Relaxed structures: R-3m MoB2(10-11) on P63mc CdSe(10-10)

3 cells of MoB2(10-11) on 2 of CdSe(10-10), with [2-31-1] along [1-21-3]; the film is strained by +0.4% and −4.1% in the plane and +0.9% along its normal. The learned potential PET-MAD placed the film on the substrate, for up to three pairs of terminations. DFT then relaxed up to 6 Å on each side of the interface, with the rest of the substrate held and the rest of the film rigid, and the same atoms of each slab alone.

The interface (60 B, 24 Cd, 30 Mo and 24 Se atoms), relaxed in r2SCAN+rVV10:
138
Lattice="4.3285 7.0487 0 -4.3285 7.0487 0 0 0 48" pbc="T T F"
Se -2.165 4.154 6.835
Se 2.163 4.154 6.835
Cd -2.161 6.536 7.672
Cd 2.167 6.535 7.672
Cd 0 3.524 8.184
Cd 0 10.572 8.184
Se 0.001 0.805 8.303
Se 0.001 7.853 8.303
Se -0.001 4.354 10.737
Se -0.001 11.402 10.737
Cd 0.001 7.003 10.823
Cd 0.001 14.052 10.823
Se -2.164 7.919 12.015
Se 2.164 7.919 12.015
Cd -2.164 10.571 12.015
Cd 2.164 10.571 12.015
Se -2.164 4.394 14.514
Se 2.164 4.394 14.514
Cd -2.164 7.047 14.514
Cd 2.164 7.047 14.514
Se 0 0.87 15.764
Cd 0 3.523 15.764
Se 0 7.919 15.764
Cd 0 10.571 15.764
Se 0 4.394 18.263
Cd 0 7.047 18.263
Se 0 11.443 18.263
Cd 0 14.096 18.263
Se -2.164 7.919 19.512
Se 2.164 7.919 19.512
Cd -2.164 10.571 19.512
Cd 2.164 10.571 19.512
Se -2.164 4.394 22.011
Se 2.164 4.394 22.011
Cd -2.164 7.047 22.011
Cd 2.164 7.047 22.011
Cd 0 3.429 23.102
Cd 0 10.378 23.102
Se 0.001 0.818 23.24
Se 0.001 7.802 23.443
Se 0.016 4.803 25.345
Cd 0.009 13.605 25.532
Se 0.013 11.064 25.69
Cd 0.016 7.306 26.39
Se -2.634 8.203 26.848
Se 2.664 8.21 26.849
Cd -1.864 3.973 26.909
Cd 1.891 3.965 26.91
Mo 0.017 0.722 28.927
B -1.443 5.541 28.917
B 1.477 5.541 28.916
B 0.017 12.613 28.91
Mo -1.414 7.736 29.036
Mo 1.448 7.736 29.036
Mo 0.017 3.926 29.482
Mo -1.411 10.997 29.541
Mo 1.445 10.998 29.542
B 0.017 6.125 29.639
B -2.873 6.151 29.648
B 2.907 6.151 29.647
B -2.865 9.28 29.913
B 0.017 9.264 29.907
B 2.898 9.28 29.913
B 0.017 2.087 30.82
B -1.422 9.13 30.841
B 1.456 9.13 30.841
B -2.871 5.262 31.32
B 0.017 5.252 31.304
B 2.905 5.262 31.319
Mo -2.869 7.465 31.562
Mo 0.017 7.452 31.594
Mo 2.903 7.465 31.562
Mo -1.424 3.554 31.979
Mo 1.458 3.554 31.979
Mo 0.017 10.592 32.007
B -1.425 5.754 32.28
B 1.459 5.755 32.279
B 0.017 12.808 32.283
B 0.017 1.858 32.603
B -1.427 8.895 32.612
B 1.461 8.895 32.612
B -2.87 8.829 33.505
B 0.017 8.822 33.515
B 2.904 8.829 33.505
B -1.425 4.918 33.907
B 1.46 4.918 33.907
B 0.017 11.966 33.907
Mo 0.016 0.073 34.185
Mo -1.427 7.122 34.185
Mo 1.459 7.122 34.185
Mo 0.018 3.234 34.594
Mo -1.425 10.283 34.594
Mo 1.46 10.283 34.594
B -2.869 5.44 34.874
B 0.017 5.44 34.874
B 2.902 5.44 34.874
B -2.869 8.564 35.251
B 0.016 8.564 35.251
B 2.902 8.564 35.251
B 0.016 1.455 36.131
B -1.427 8.504 36.131
B 1.459 8.504 36.131
B 0.016 4.583 36.515
B -1.427 11.632 36.515
B 1.459 11.632 36.515
Mo -2.869 6.787 36.816
Mo 0.017 6.787 36.816
Mo 2.902 6.787 36.816
Mo -1.426 2.899 37.172
Mo 1.46 2.899 37.172
Mo 0.017 9.947 37.172
B -1.427 5.088 37.466
B 1.459 5.088 37.466
B 0.016 12.137 37.466
B 0.016 1.188 37.862
B -1.427 8.236 37.862
B 1.459 8.236 37.862
B -2.87 8.173 38.753
B 0.015 8.173 38.753
B 2.901 8.173 38.753
B -1.429 4.241 39.185
B 1.457 4.241 39.185
B 0.014 11.29 39.185
Mo -1.426 6.501 39.397
Mo 1.46 6.501 39.397
Mo 0.017 13.55 39.397
Mo 0.016 2.559 39.679
B -2.871 4.851 39.743
B 0.015 4.851 39.743
B 2.901 4.851 39.743
Mo -1.427 9.608 39.679
Mo 1.459 9.607 39.679
B -2.868 7.995 40.6
B 0.018 7.995 40.6
B 2.903 7.995 40.6
B 0.019 0.919 41.196
B -1.424 7.967 41.196
B 1.461 7.967 41.196

The strained slab of R-3m MoB2(10-11) alone (60 B and 30 Mo atoms), relaxed in r2SCAN+rVV10:
90
Lattice="4.3285 7.0487 0 -4.3285 7.0487 0 0 0 25.6" pbc="T T F"
B -1.423 5.533 6.654
B 1.463 5.533 6.654
B 0.02 12.582 6.654
Mo 0.02 0.68 6.838
Mo -1.423 7.729 6.838
Mo 1.463 7.729 6.838
Mo 0.02 3.941 7.192
Mo -1.422 10.99 7.192
Mo 1.463 10.989 7.192
B -2.865 6.132 7.298
B 0.02 6.132 7.298
B 2.906 6.132 7.298
B -2.865 9.285 7.534
B 0.02 9.285 7.534
B 2.906 9.285 7.534
B 0.02 2.107 8.523
B -1.423 9.155 8.523
B 1.463 9.155 8.523
B -2.865 5.25 9.006
B 0.02 5.251 9.006
B 2.906 5.25 9.006
Mo -2.865 7.454 9.277
Mo 0.02 7.454 9.277
Mo 2.906 7.454 9.277
Mo -1.422 3.554 9.677
Mo 1.463 3.554 9.677
Mo 0.02 10.603 9.677
B -1.422 5.756 9.966
B 1.463 5.756 9.966
B 0.02 12.805 9.966
B 0.02 1.856 10.294
B -1.423 8.904 10.294
B 1.463 8.904 10.294
B -2.865 8.822 11.191
B 0.02 8.822 11.191
B 2.906 8.822 11.191
B -1.422 4.907 11.597
B 1.464 4.907 11.597
B 0.021 11.956 11.597
Mo 0.02 0.063 11.875
Mo -1.423 7.112 11.875
Mo 1.462 7.112 11.875
Mo 0.021 3.224 12.285
Mo -1.422 10.273 12.285
Mo 1.464 10.273 12.285
B -2.866 5.43 12.565
B 0.02 5.43 12.565
B 2.906 5.43 12.565
B -2.866 8.553 12.941
B 0.02 8.553 12.941
B 2.906 8.553 12.941
B 0.019 1.445 13.822
B -1.424 8.493 13.822
B 1.462 8.493 13.822
B 0.019 4.573 14.205
B -1.423 11.622 14.205
B 1.462 11.622 14.205
Mo -2.866 6.776 14.506
Mo 0.02 6.776 14.506
Mo 2.906 6.776 14.506
Mo -1.423 2.888 14.863
Mo 1.463 2.888 14.863
Mo 0.02 9.937 14.863
B -1.424 5.078 15.157
B 1.462 5.078 15.157
B 0.019 12.127 15.157
B 0.019 1.177 15.553
B -1.424 8.226 15.553
B 1.462 8.226 15.553
B -2.867 8.163 16.444
B 0.019 8.163 16.444
B 2.904 8.163 16.444
B -1.425 4.231 16.875
B 1.46 4.231 16.875
B 0.018 11.28 16.875
Mo -1.423 6.491 17.088
Mo 1.463 6.491 17.088
Mo 0.02 13.54 17.088
Mo 0.02 2.548 17.369
B -2.867 4.841 17.433
B 0.018 4.841 17.433
B 2.904 4.841 17.433
Mo -1.423 9.597 17.369
Mo 1.462 9.597 17.369
B -2.865 7.985 18.29
B 0.021 7.985 18.29
B 2.907 7.985 18.29
B 0.022 0.908 18.886
B -1.421 7.957 18.886
B 1.465 7.957 18.886

The interface (60 B, 24 Cd, 30 Mo and 24 Se atoms), relaxed in r2SCAN+rVV10:
138
Lattice="4.3285 7.0487 0 -4.3285 7.0487 0 0 0 48" pbc="T T F"
Se -2.165 4.154 7.154
Se 2.163 4.154 7.154
Cd -2.161 6.536 7.99
Cd 2.167 6.535 7.99
Cd 0 3.524 8.502
Cd 0 10.572 8.502
Se 0.001 0.805 8.621
Se 0.001 7.853 8.621
Se -0.001 4.354 11.056
Cd 0.001 7.003 11.141
Se -0.001 11.402 11.056
Cd 0.001 14.052 11.141
Se -2.164 7.919 12.334
Se 2.164 7.919 12.334
Cd -2.164 10.571 12.334
Cd 2.164 10.571 12.334
Se -2.164 4.394 14.832
Se 2.164 4.394 14.832
Cd -2.164 7.047 14.832
Cd 2.164 7.047 14.832
Se 0 0.87 16.082
Cd 0 3.523 16.082
Se 0 7.919 16.082
Cd 0 10.571 16.082
Se 0 4.394 18.581
Cd 0 7.047 18.581
Se 0 11.443 18.581
Cd 0 14.096 18.581
Se -2.164 7.919 19.831
Se 2.164 7.919 19.831
Cd -2.164 10.571 19.831
Cd 2.164 10.571 19.831
Se -2.164 4.394 22.33
Se 2.164 4.394 22.33
Cd -2.164 7.047 22.33
Cd 2.164 7.047 22.33
Se 0 8.039 23.337
Se 0 0.863 23.594
Cd 0 3.488 23.608
Cd 0 10.687 23.653
Cd 0 6.639 25.553
Se 0 11.836 26.024
Cd 0 0.406 26.287
Se 0 4.194 26.29
Se -1.813 8.263 26.597
Se 1.812 8.263 26.597
Cd -2.388 3.999 27.627
Cd 2.388 3.999 27.627
B -1.458 8.073 28.544
B 1.456 8.073 28.544
B -0.001 0.973 28.688
B -0.001 8.109 29.317
B -2.887 8.109 29.388
B 2.885 8.109 29.388
B -2.87 4.885 29.904
B 2.868 4.885 29.904
B -0.001 4.946 30.061
Mo -0.001 2.693 30.218
Mo -1.45 9.767 30.205
Mo 1.448 9.767 30.205
Mo -1.444 6.618 30.477
Mo 1.442 6.618 30.477
Mo -0.001 13.676 30.477
B -0.001 11.452 30.715
B -1.45 4.399 30.765
B 1.448 4.399 30.765
B -2.882 8.298 31.146
B -0.001 8.3 31.107
B 2.88 8.298 31.146
B -0.001 1.324 32.027
B -1.437 8.356 32.029
B 1.435 8.356 32.029
B -1.443 5.224 32.441
B 1.441 5.224 32.441
B -0.001 12.277 32.419
Mo -1.45 3.048 32.705
Mo 1.447 3.048 32.705
Mo -0.001 10.097 32.689
Mo -2.884 6.917 33.083
Mo -0.001 6.922 33.095
Mo 2.882 6.917 33.083
B -2.891 4.725 33.385
B -0.001 4.726 33.39
B 2.889 4.725 33.385
B -0.001 1.58 33.758
B -1.443 8.633 33.755
B 1.441 8.633 33.755
B -2.887 8.686 34.645
B -0.001 8.686 34.645
B 2.884 8.686 34.645
B -2.886 5.563 35.023
B 0 5.563 35.023
B 2.885 5.563 35.023
Mo -0.001 3.358 35.302
Mo -1.444 10.407 35.302
Mo 1.441 10.407 35.302
Mo 0 0.197 35.711
Mo -1.443 7.246 35.711
Mo 1.443 7.246 35.711
B -1.444 5.04 35.991
B 1.442 5.04 35.991
B -0.001 12.089 35.991
B -2.887 8.967 36.38
B -0.002 8.967 36.38
B 2.884 8.967 36.38
B -0.002 1.979 37.277
B -1.445 9.028 37.277
B 1.441 9.028 37.277
B -1.444 5.907 37.617
B 1.442 5.907 37.617
B -0.001 12.955 37.617
Mo -1.444 3.703 37.917
Mo 1.442 3.703 37.917
Mo -0.001 10.752 37.917
Mo -2.886 7.588 38.304
Mo 0 7.588 38.304
Mo 2.886 7.588 38.304
B -2.887 5.373 38.561
B -0.002 5.373 38.561
B 2.884 5.373 38.561
B -0.001 2.257 39.022
B -1.444 9.306 39.022
B 1.442 9.306 39.022
B -1.444 2.361 40.024
B 1.442 2.361 40.024
B -0.001 9.41 40.024
B -2.887 6.247 40.314
B -0.002 6.247 40.314
B 2.884 6.247 40.314
Mo -0.001 4.05 40.395
Mo -1.444 11.099 40.395
Mo 1.441 11.099 40.395
Mo -0.002 0.826 40.72
Mo -1.445 7.875 40.72
Mo 1.441 7.875 40.72
B -1.444 5.646 40.874
B 1.441 5.646 40.874
B -0.001 12.695 40.874

The strained slab of R-3m MoB2(10-11) alone (60 B and 30 Mo atoms), relaxed in r2SCAN+rVV10:
90
Lattice="4.3285 7.0487 0 -4.3285 7.0487 0 0 0 25.6" pbc="T T F"
B -0.002 0.985 6.7
B -1.444 8.033 6.7
B 1.441 8.033 6.7
B -2.887 8.139 7.278
B -0.002 8.139 7.278
B 2.884 8.139 7.278
B -2.887 4.948 8.068
B -0.002 4.948 8.068
B 2.884 4.948 8.068
Mo -0.002 2.68 8.233
Mo -1.444 9.729 8.233
Mo 1.441 9.729 8.233
Mo -1.444 6.603 8.492
Mo 1.441 6.603 8.492
Mo -0.002 13.652 8.492
B -1.444 4.365 8.706
B 1.441 4.365 8.706
B -0.002 11.414 8.706
B -2.887 8.282 9.136
B -0.002 8.282 9.136
B 2.884 8.282 9.136
B -0.002 1.319 10.027
B -1.444 8.367 10.027
B 1.441 8.367 10.027
B -1.444 5.209 10.465
B 1.441 5.21 10.465
B -0.002 12.258 10.465
Mo -1.445 3.036 10.731
Mo 1.441 3.036 10.731
Mo -0.002 10.085 10.731
Mo -2.887 6.908 11.097
Mo -0.002 6.908 11.097
Mo 2.884 6.908 11.097
B -2.887 4.713 11.403
B -0.002 4.713 11.403
B 2.884 4.713 11.403
B -0.002 1.565 11.771
B -1.445 8.614 11.771
B 1.441 8.614 11.771
B -2.888 8.679 12.658
B -0.002 8.679 12.658
B 2.884 8.679 12.658
B -2.887 5.556 13.036
B -0.001 5.556 13.036
B 2.885 5.556 13.036
Mo -0.002 3.352 13.314
Mo -1.445 10.4 13.314
Mo 1.441 10.4 13.314
Mo -0.001 0.19 13.724
Mo -1.444 7.239 13.724
Mo 1.442 7.239 13.724
B -1.445 5.033 14.004
B 1.441 5.033 14.004
B -0.002 12.082 14.004
B -2.888 8.96 14.393
B -0.002 8.96 14.393
B 2.883 8.96 14.393
B -0.002 1.972 15.29
B -1.445 9.021 15.29
B 1.44 9.021 15.29
B -1.444 5.9 15.63
B 1.441 5.9 15.63
B -0.002 12.948 15.63
Mo -1.445 3.696 15.93
Mo 1.441 3.696 15.93
Mo -0.002 10.745 15.93
Mo -2.886 7.581 16.317
Mo -0.001 7.581 16.317
Mo 2.885 7.581 16.317
B -2.888 5.366 16.573
B -0.002 5.366 16.573
B 2.883 5.366 16.573
B -0.002 2.251 17.035
B -1.444 9.299 17.035
B 1.441 9.299 17.035
B -1.444 2.354 18.036
B 1.441 2.354 18.036
B -0.001 9.403 18.036
B -2.888 6.24 18.327
B -0.002 6.24 18.327
B 2.883 6.24 18.327
Mo -0.002 4.043 18.408
Mo -1.445 11.092 18.408
Mo 1.441 11.092 18.408
Mo -0.003 0.82 18.733
Mo -1.446 7.868 18.733
Mo 1.44 7.868 18.733
B -1.445 5.64 18.886
B 1.441 5.64 18.886
B -0.002 12.688 18.886

The interface (60 B, 24 Cd, 30 Mo and 24 Se atoms), relaxed in r2SCAN+rVV10:
138
Lattice="4.3285 7.0487 0 -4.3285 7.0487 0 0 0 48" pbc="T T F"
Se -2.165 4.154 7.051
Se 2.163 4.154 7.051
Cd -2.161 6.536 7.888
Cd 2.167 6.535 7.888
Cd 0 3.524 8.4
Cd 0 10.572 8.4
Se 0.001 0.805 8.519
Se 0.001 7.853 8.519
Se -0.001 4.354 10.953
Cd 0.001 7.003 11.039
Se -0.001 11.402 10.953
Cd 0.001 14.052 11.039
Se -2.164 7.919 12.231
Se 2.164 7.919 12.231
Cd -2.164 10.571 12.231
Cd 2.164 10.571 12.231
Se -2.164 4.394 14.73
Se 2.164 4.394 14.73
Cd -2.164 7.047 14.73
Cd 2.164 7.047 14.73
Se 0 0.87 15.98
Cd 0 3.523 15.98
Se 0 7.919 15.98
Cd 0 10.571 15.98
Se 0 4.394 18.479
Cd 0 7.047 18.479
Se 0 11.443 18.479
Cd 0 14.096 18.479
Se -2.164 7.919 19.728
Se 2.164 7.919 19.728
Cd -2.164 10.571 19.728
Cd 2.164 10.571 19.728
Se -2.164 4.394 22.227
Se 2.164 4.394 22.227
Cd -2.164 7.047 22.227
Cd 2.164 7.047 22.227
Cd 0 10.356 23.306
Se 0 0.951 23.359
Cd 0 3.597 23.457
Se -0.001 7.768 23.705
Cd -0.007 13.819 25.618
Se -0.001 11.255 25.815
Se 0.001 4.507 25.858
Cd -0.01 7.189 26.529
Cd -2.166 4.387 27.367
Cd 2.167 4.394 27.368
Se -2.719 8.197 27.355
Se 2.694 8.196 27.352
B -2.862 6.761 28.801
B 2.834 6.761 28.801
B -0.014 6.841 28.853
Mo -0.014 1.498 29.522
B -0.015 3.704 29.489
B -1.469 10.735 29.532
B 1.441 10.735 29.53
Mo -1.445 8.518 29.649
Mo 1.417 8.518 29.648
Mo -1.464 5.382 29.944
Mo 1.435 5.383 29.944
Mo -0.014 12.464 29.92
B -1.445 3.134 30.237
B 1.416 3.135 30.237
B -0.014 10.203 30.213
B -2.902 7.096 30.521
B 2.874 7.096 30.521
B -0.014 7.059 30.56
B -0.014 0.13 31.424
B -1.459 7.162 31.459
B 1.43 7.163 31.459
B -1.455 4.002 31.883
B 1.426 4.002 31.883
B -0.014 11.06 31.879
Mo -2.896 8.869 32.154
Mo -0.014 8.877 32.159
Mo 2.867 8.869 32.154
Mo -2.904 5.7 32.492
Mo -0.014 5.699 32.524
Mo 2.876 5.7 32.492
B -0.014 3.502 32.836
B -1.456 10.56 32.825
B 1.428 10.56 32.825
B -0.014 0.356 33.178
B -1.458 7.399 33.192
B 1.43 7.399 33.192
B -2.9 7.468 34.08
B -0.014 7.468 34.08
B 2.871 7.468 34.08
B -0.014 4.345 34.459
B -1.456 11.393 34.459
B 1.429 11.393 34.459
Mo -0.015 2.14 34.737
Mo -1.457 9.189 34.737
Mo 1.428 9.189 34.737
Mo -1.456 6.028 35.147
Mo 1.43 6.028 35.147
Mo -0.013 13.077 35.147
B -1.457 3.822 35.426
B 1.429 3.822 35.426
B -0.014 10.871 35.426
B -2.9 7.748 35.803
B -0.014 7.748 35.803
B 2.871 7.747 35.803
B -0.015 0.757 36.679
B -1.458 7.806 36.679
B 1.428 7.806 36.679
B -1.458 4.679 37.082
B 1.428 4.679 37.082
B -0.015 11.728 37.082
Mo -1.457 2.482 37.356
Mo 1.428 2.482 37.356
Mo -0.015 9.531 37.356
Mo -2.899 6.365 37.739
Mo -0.014 6.365 37.739
Mo 2.872 6.365 37.739
B -0.015 4.17 38.053
B -1.458 11.218 38.053
B 1.427 11.218 38.053
B -0.015 1.048 38.387
B -1.458 8.097 38.387
B 1.428 8.097 38.387
B -2.901 8.163 39.248
B -0.015 8.163 39.248
B 2.87 8.163 39.248
B -2.901 5.045 39.776
B -0.016 5.045 39.776
B 2.87 5.045 39.776
Mo -0.015 2.748 39.98
Mo -1.457 9.797 39.98
Mo 1.428 9.797 39.98
Mo -1.457 6.769 40.223
Mo 1.428 6.769 40.223
Mo -0.015 13.818 40.223
B -1.459 4.432 40.304
B 1.427 4.432 40.304
B -0.016 11.481 40.304
B -2.902 8.306 40.962
B -0.016 8.306 40.962
B 2.87 8.306 40.962

The strained slab of R-3m MoB2(10-11) alone (60 B and 30 Mo atoms), relaxed in r2SCAN+rVV10:
90
Lattice="4.3285 7.0487 0 -4.3285 7.0487 0 0 0 25.6" pbc="T T F"
B -2.9 6.884 6.741
B -0.014 6.884 6.741
B 2.872 6.884 6.741
B -0.014 3.724 7.373
B -1.457 10.773 7.373
B 1.429 10.773 7.373
Mo -0.014 1.38 7.48
Mo -1.457 8.429 7.48
Mo 1.429 8.429 7.48
Mo -1.457 5.406 7.777
Mo 1.429 5.406 7.777
Mo -0.014 12.454 7.777
B -1.457 3.124 7.954
B 1.429 3.124 7.954
B -0.014 10.172 7.954
B -2.9 7.051 8.462
B -0.014 7.051 8.462
B 2.872 7.051 8.462
B -0.014 0.107 9.331
B -1.457 7.156 9.331
B 1.429 7.156 9.331
B -1.457 3.998 9.696
B 1.429 3.998 9.696
B -0.014 11.047 9.696
Mo -2.9 8.865 10.02
Mo -0.014 8.865 10.02
Mo 2.871 8.865 10.02
Mo -2.899 5.698 10.382
Mo -0.014 5.698 10.382
Mo 2.872 5.698 10.382
B -0.014 3.51 10.664
B -1.457 10.558 10.664
B 1.429 10.558 10.664
B -0.014 0.354 11.06
B -1.457 7.403 11.06
B 1.429 7.403 11.06
B -2.9 7.471 11.938
B -0.014 7.471 11.938
B 2.871 7.471 11.938
B -0.013 4.347 12.316
B -1.456 11.396 12.316
B 1.43 11.396 12.316
Mo -0.014 2.143 12.594
Mo -1.457 9.192 12.594
Mo 1.428 9.192 12.594
Mo -1.456 6.031 13.004
Mo 1.43 6.031 13.004
Mo -0.013 13.079 13.004
B -1.457 3.825 13.284
B 1.429 3.825 13.284
B -0.014 10.874 13.284
B -2.9 7.75 13.66
B -0.014 7.75 13.66
B 2.871 7.75 13.66
B -0.015 0.76 14.536
B -1.458 7.809 14.536
B 1.428 7.809 14.536
B -1.458 4.682 14.939
B 1.428 4.681 14.939
B -0.015 11.73 14.939
Mo -1.457 2.485 15.213
Mo 1.429 2.485 15.213
Mo -0.014 9.534 15.213
Mo -2.899 6.368 15.596
Mo -0.013 6.368 15.596
Mo 2.872 6.368 15.596
B -0.015 4.172 15.91
B -1.458 11.221 15.91
B 1.427 11.221 15.91
B -0.015 1.051 16.244
B -1.458 8.1 16.244
B 1.428 8.1 16.244
B -2.901 8.166 17.106
B -0.015 8.166 17.106
B 2.871 8.166 17.106
B -2.901 5.048 17.633
B -0.016 5.048 17.633
B 2.87 5.048 17.633
Mo -0.014 2.751 17.837
Mo -1.457 9.799 17.837
Mo 1.428 9.799 17.837
Mo -1.457 6.772 18.08
Mo 1.428 6.771 18.08
Mo -0.014 13.82 18.08
B -1.458 4.435 18.161
B 1.427 4.435 18.161
B -0.016 11.484 18.161
B -2.901 8.309 18.819
B -0.016 8.309 18.819
B 2.87 8.309 18.819
